Relaxed point defects in AcTlTe2 (R-3m)

Each is one defect in a periodic cell, named by the atoms that it adds and removes. Nearby atoms may have rearranged, and its site needn't be the most stable one. Unless it was free, the lattice is the bulk crystal's, which may come from another functional.

Zr in place of one Ac atom (Ac11Te24Tl12Zr, charge +1), relaxed in r2SCAN+rVV10:
48
Lattice="9.5632 0 0 4.7816 8.282 0 0 0 24.0682" pbc="T T T"
Ac 4.778 0.002 -0.002
Ac 7.17 4.149 -0.001
Ac 11.95 4.149 -0.001
Te 2.151 1.253 1.704
Te 7.424 1.251 1.689
Te 4.784 5.82 1.685
Te 9.562 5.528 1.834
Tl 9.561 2.718 3.978
Tl 7.127 6.932 3.981
Tl 11.999 6.938 3.991
Tl 4.778 2.762 4.085
Te 4.786 0.033 6.07
Te 9.563 0.007 6.123
Te 2.421 4.135 6.072
Te 7.137 4.126 6.082
Ac 2.394 1.383 7.999
Ac 7.176 1.377 8.011
Ac 4.779 5.537 8.014
Ac 9.561 5.525 7.967
Te 4.782 2.765 9.869
Te 9.568 2.777 9.854
Te 7.187 6.903 9.855
Te 11.938 6.897 9.859
Tl 4.781 0 12.032
Tl 9.562 0.002 12.031
Tl 7.172 4.145 12.033
Tl 11.953 4.145 12.034
Te 2.405 1.39 14.207
Te 7.155 1.386 14.206
Te 4.776 5.512 14.212
Te 9.56 5.523 14.197
Ac 9.558 2.759 16.048
Ac 4.786 2.766 16.097
Ac 7.17 6.904 16.054
Ac 11.945 6.904 16.059
Te 9.56 0.002 17.933
Te 7.205 4.161 17.983
Te 11.922 4.154 17.987
Te 9.556 8.255 17.991
Tl 9.57 5.528 19.975
Tl 2.339 1.355 20.07
Tl 7.214 1.359 20.077
Tl 4.779 5.573 20.083
Te 4.777 2.763 22.23
Te 9.552 2.473 22.376
Te 6.914 7.045 22.371
Te 12.186 7.042 22.355
Zr 9.56 0.005 24.065

Zr in place of one Ac atom (Ac11Te24Tl12Zr, charge -1, atomic moments summing to 1.1 μB), relaxed in r2SCAN+rVV10:
48
Lattice="9.5632 0 0 4.7816 8.282 0 0 0 24.0682" pbc="T T T"
Zr 0.007 0.008 0.007
Ac 4.778 0.002 0.003
Ac 11.951 4.145 0.002
Te 7.353 1.303 1.743
Te 4.801 5.72 1.743
Te 2.245 1.303 1.764
Te 9.557 5.523 1.88
Tl 4.751 2.744 3.739
Tl 9.569 2.714 3.878
Tl 7.128 6.937 3.882
Tl 12.021 6.943 3.887
Te 4.79 0.032 6.079
Te 9.56 0.001 6.149
Te 2.424 4.134 6.082
Te 7.127 4.121 6.097
Ac 9.554 5.516 7.904
Ac 2.404 1.39 7.963
Ac 7.163 1.388 7.981
Ac 4.781 5.519 7.987
Te 9.569 2.78 9.844
Te 7.194 6.902 9.847
Te 4.776 2.763 9.883
Te 11.926 6.892 9.852
Tl 4.777 0.002 12.027
Tl 9.559 0.003 12.039
Tl 7.174 4.142 12.026
Tl 11.946 4.141 12.026
Te 2.4 1.391 14.209
Te 7.15 1.386 14.208
Te 4.769 5.506 14.204
Te 9.559 5.522 14.18
Ac 4.783 2.768 16.143
Ac 9.555 2.766 16.084
Ac 7.17 6.899 16.081
Ac 11.938 6.899 16.088
Te 9.558 0 17.912
Te 7.202 4.163 17.963
Te 11.921 4.156 17.973
Te 9.554 8.256 17.971
Tl 2.323 1.349 20.18
Tl 7.212 1.36 20.171
Tl 4.772 5.582 20.175
Tl 9.63 5.596 20.363
Te 4.773 2.761 22.186
Te 9.547 2.567 22.322
Te 6.991 6.987 22.323
Te 12.106 6.995 22.315
Ac 7.171 4.142 24.061

Zr in place of one Ac atom (Ac11Te24Tl12Zr, atomic moments summing to 0.6 μB), relaxed in r2SCAN+rVV10:
48
Lattice="9.5632 0 0 4.7816 8.282 0 0 0 24.0682" pbc="T T T"
Te 2.212 1.289 1.729
Te 7.361 1.28 1.714
Te 4.786 5.771 1.702
Te 9.562 5.526 1.865
Tl 9.562 2.71 3.908
Tl 7.127 6.949 3.917
Tl 12.003 6.95 3.926
Tl 4.78 2.745 3.976
Te 4.786 0.033 6.081
Te 9.561 0.005 6.145
Te 2.419 4.134 6.084
Te 7.132 4.127 6.094
Ac 9.557 5.522 7.946
Ac 2.396 1.387 7.992
Ac 7.172 1.382 8.005
Ac 4.778 5.534 8.009
Te 4.78 2.767 9.879
Te 9.566 2.784 9.857
Te 7.195 6.902 9.858
Te 11.929 6.895 9.861
Tl 4.78 0.003 12.031
Tl 9.562 0.002 12.031
Tl 7.171 4.145 12.033
Tl 11.952 4.144 12.032
Te 2.412 1.393 14.203
Te 7.148 1.386 14.202
Te 4.774 5.506 14.206
Te 9.561 5.525 14.181
Ac 4.787 2.769 16.117
Ac 9.56 2.76 16.053
Ac 7.172 6.903 16.059
Ac 11.944 6.901 16.069
Te 9.562 0.001 17.916
Te 7.21 4.164 17.968
Te 11.921 4.154 17.976
Te 9.556 8.256 17.98
Tl 2.339 1.342 20.137
Tl 7.213 1.342 20.145
Tl 9.564 5.545 20.085
Tl 4.777 5.58 20.156
Te 4.776 2.764 22.2
Te 6.978 7.011 22.348
Te 12.127 7.003 22.336
Te 9.557 2.523 22.36
Ac 4.779 0.004 24.063
Zr 9.561 0.006 24.065
Ac 7.169 4.146 24.064
Ac 11.953 4.147 24.065

Zr in place of one Ac atom (Ac11Te24Tl12Zr, charge +2, atomic moments summing to 0.6 μB), loosely relaxed in r2SCAN+rVV10:
48
Lattice="9.5632 0 0 4.7816 8.282 0 0 0 24.0682" pbc="T T T"
Te 7.429 1.247 1.684
Te 2.148 1.251 1.692
Te 4.785 5.831 1.683
Te 9.564 5.529 1.836
Tl 9.564 2.705 3.987
Tl 7.118 6.941 3.991
Tl 12.003 6.939 3.997
Tl 4.773 2.755 4.104
Te 4.785 0.03 6.06
Te 9.561 0.007 6.12
Te 2.419 4.135 6.063
Te 7.136 4.126 6.071
Ac 2.394 1.383 8.007
Ac 7.178 1.375 8.017
Ac 4.78 5.541 8.019
Ac 9.563 5.528 7.973
Te 4.784 2.766 9.864
Te 9.568 2.78 9.851
Te 7.189 6.901 9.853
Te 11.937 6.896 9.855
Tl 4.781 0 12.031
Tl 9.562 0.001 12.031
Tl 7.172 4.145 12.033
Tl 11.953 4.145 12.032
Te 2.407 1.391 14.208
Te 7.152 1.387 14.208
Te 4.775 5.509 14.213
Te 9.559 5.521 14.199
Ac 9.558 2.755 16.043
Ac 7.167 6.905 16.048
Ac 4.783 2.763 16.09
Ac 11.946 6.904 16.053
Te 9.56 0.003 17.937
Te 7.204 4.162 17.995
Te 11.925 4.154 17.997
Te 9.558 8.259 18
Tl 9.573 5.533 19.958
Tl 2.336 1.352 20.065
Tl 7.223 1.35 20.069
Tl 4.777 5.587 20.076
Te 4.775 2.762 22.23
Te 9.554 2.464 22.381
Te 6.906 7.049 22.378
Te 12.192 7.045 22.368
Ac 4.779 0 24.063
Zr 9.56 0.007 24.065
Ac 7.171 4.149 24.065
Ac 11.95 4.151 24.065

Zr in place of one Ac atom (Ac11Te24Tl12Zr, charge +2, atomic moments summing to 0.7 μB), relaxed in HSE06:
48
Lattice="9.5632 0 0 4.7816 8.282 0 0 0 24.0682" pbc="T T T"
Ac 4.779 0.002 -0.002
Ac 7.171 4.148 -0.002
Te 7.45 1.236 1.643
Te 4.786 5.852 1.64
Te 2.131 1.238 1.651
Te 9.566 5.53 1.8
Tl 9.563 2.703 3.993
Tl 7.118 6.939 3.997
Tl 12.002 6.937 4.001
Tl 4.77 2.754 4.144
Te 4.783 0.024 6.081
Te 9.561 0.003 6.14
Te 2.412 4.135 6.083
Te 7.139 4.127 6.09
Ac 2.394 1.384 8.002
Ac 7.177 1.378 8.01
Ac 4.78 5.538 8.012
Ac 9.562 5.527 7.96
Te 4.784 2.767 9.83
Te 9.567 2.786 9.813
Te 7.193 6.899 9.814
Te 11.933 6.894 9.817
Tl 4.78 0.002 12.032
Tl 9.562 0.003 12.031
Tl 7.171 4.145 12.032
Tl 11.952 4.144 12.032
Te 2.41 1.394 14.246
Te 7.147 1.39 14.247
Te 4.775 5.505 14.25
Te 9.559 5.521 14.232
Ac 9.559 2.754 16.049
Ac 4.782 2.765 16.104
Ac 7.168 6.907 16.052
Ac 11.946 6.904 16.059
Te 9.564 0.003 17.918
Te 7.203 4.163 17.975
Te 11.929 4.154 17.979
Te 9.56 8.266 17.981
Tl 9.573 5.536 19.918
Tl 2.338 1.354 20.061
Tl 7.224 1.352 20.063
Tl 4.778 5.588 20.069
Te 4.774 2.761 22.264
Te 9.551 2.442 22.42
Te 6.888 7.058 22.418
Te 12.209 7.054 22.409
Zr 9.56 0.006 24.065
Ac 11.949 4.147 24.065

Zr in place of one Ac atom (Ac11Te24Tl12Zr, charge +1), relaxed in HSE06:
48
Lattice="9.5632 0 0 4.7816 8.282 0 0 0 24.0682" pbc="T T T"
Te 4.784 5.837 1.648
Te 2.138 1.243 1.664
Te 7.436 1.241 1.65
Te 9.564 5.528 1.801
Tl 9.561 2.718 3.983
Tl 7.13 6.931 3.986
Tl 11.999 6.936 3.995
Tl 4.777 2.763 4.129
Te 4.786 0.028 6.095
Te 9.562 0.004 6.146
Te 2.416 4.137 6.098
Te 7.139 4.128 6.107
Ac 2.393 1.383 7.996
Ac 7.177 1.377 8.007
Ac 4.779 5.538 8.01
Ac 9.56 5.526 7.958
Te 4.783 2.766 9.836
Te 9.567 2.785 9.818
Te 7.192 6.9 9.82
Te 11.933 6.895 9.825
Tl 4.78 0.002 12.032
Tl 9.562 0.003 12.032
Tl 7.171 4.145 12.033
Tl 11.953 4.144 12.032
Te 2.41 1.394 14.238
Te 7.149 1.388 14.24
Te 4.775 5.506 14.244
Te 9.561 5.522 14.224
Ac 4.785 2.766 16.106
Ac 9.56 2.755 16.051
Ac 7.17 6.906 16.055
Ac 11.947 6.904 16.064
Te 9.563 0.002 17.911
Te 7.202 4.161 17.959
Te 11.926 4.151 17.965
Te 9.557 8.261 17.967
Tl 9.566 5.528 19.935
Tl 2.34 1.355 20.067
Tl 7.213 1.359 20.074
Tl 4.779 5.573 20.079
Te 4.775 2.763 22.264
Te 9.553 2.456 22.413
Te 6.9 7.054 22.41
Te 12.201 7.05 22.398
Ac 4.779 0.001 24.066
Zr 9.56 0.006 24.065
Ac 7.171 4.148 24.065
Ac 11.948 4.148 24.065

Zr in place of one Ac atom (Ac11Te24Tl12Zr, atomic moments summing to 0.6 μB), relaxed in HSE06:
48
Lattice="9.5632 0 0 4.7816 8.282 0 0 0 24.0682" pbc="T T T"
Te 2.198 1.283 1.696
Te 7.372 1.278 1.686
Te 4.784 5.791 1.671
Te 9.562 5.523 1.837
Tl 9.562 2.708 3.912
Tl 7.129 6.951 3.923
Tl 12 6.952 3.931
Tl 4.782 2.744 4.001
Te 4.784 0.031 6.107
Te 2.417 4.136 6.112
Te 7.135 4.127 6.119
Te 9.56 0.005 6.164
Ac 9.557 5.523 7.939
Ac 2.394 1.387 7.987
Ac 7.172 1.381 7.998
Ac 4.778 5.532 8
Te 4.781 2.766 9.846
Te 9.566 2.784 9.823
Te 7.191 6.901 9.824
Te 11.932 6.896 9.828
Tl 4.78 0.002 12.031
Tl 9.561 0.004 12.032
Tl 7.171 4.145 12.032
Tl 11.953 4.145 12.031
Te 2.412 1.394 14.235
Te 7.149 1.388 14.237
Te 4.775 5.507 14.24
Te 9.561 5.523 14.216
Ac 4.787 2.769 16.124
Ac 9.562 2.76 16.061
Ac 7.171 6.905 16.065
Ac 11.946 6.903 16.075
Te 9.563 0.004 17.898
Te 7.208 4.163 17.943
Te 11.925 4.154 17.95
Te 9.557 8.26 17.955
Tl 2.34 1.34 20.131
Tl 7.212 1.34 20.139
Tl 9.561 5.546 20.06
Tl 4.779 5.581 20.149
Te 4.778 2.767 22.225
Te 9.557 2.499 22.393
Te 6.965 7.014 22.374
Te 12.143 7.006 22.365
Ac 4.779 0.004 24.064
Zr 9.561 0.004 24.066
Ac 7.17 4.146 24.065
Ac 11.952 4.145 24.066

Zr in place of one Ac atom (Ac11Te24Tl12Zr, charge -1, atomic moments summing to 1.1 μB), relaxed in HSE06:
48
Lattice="9.5632 0 0 4.7816 8.282 0 0 0 24.0682" pbc="T T T"
Zr 0.006 0.009 0.002
Ac 4.778 0.006 0.001
Ac 11.953 4.143 -0.002
Te 2.254 1.309 1.74
Te 7.355 1.299 1.721
Te 4.797 5.724 1.72
Te 9.561 5.523 1.859
Tl 4.745 2.739 3.748
Tl 9.575 2.706 3.873
Tl 7.128 6.945 3.876
Tl 12.019 6.942 3.891
Te 4.785 0.024 6.127
Te 2.414 4.135 6.129
Te 7.142 4.128 6.148
Te 9.559 0.001 6.181
Ac 9.56 5.521 7.913
Ac 2.402 1.387 7.963
Ac 7.163 1.38 7.98
Ac 4.775 5.523 7.983
Te 9.567 2.78 9.813
Te 7.192 6.9 9.816
Te 11.928 6.892 9.826
Te 4.778 2.765 9.852
Tl 4.776 0.001 12.028
Tl 9.56 0.003 12.036
Tl 7.174 4.144 12.027
Tl 11.946 4.142 12.028
Te 2.401 1.39 14.238
Te 7.15 1.389 14.24
Te 4.773 5.508 14.237
Te 9.556 5.521 14.208
Ac 4.777 2.767 16.14
Ac 9.562 2.774 16.086
Ac 7.177 6.9 16.083
Ac 11.934 6.893 16.09
Te 9.558 0.001 17.878
Te 7.188 4.156 17.916
Te 11.934 4.153 17.929
Te 9.557 8.266 17.931
Tl 2.326 1.352 20.176
Tl 7.214 1.352 20.179
Tl 4.765 5.584 20.184
Tl 9.618 5.589 20.344
Te 4.778 2.763 22.204
Te 9.551 2.565 22.342
Te 6.99 6.992 22.342
Te 12.094 6.987 22.335
Ac 7.171 4.142 24.061
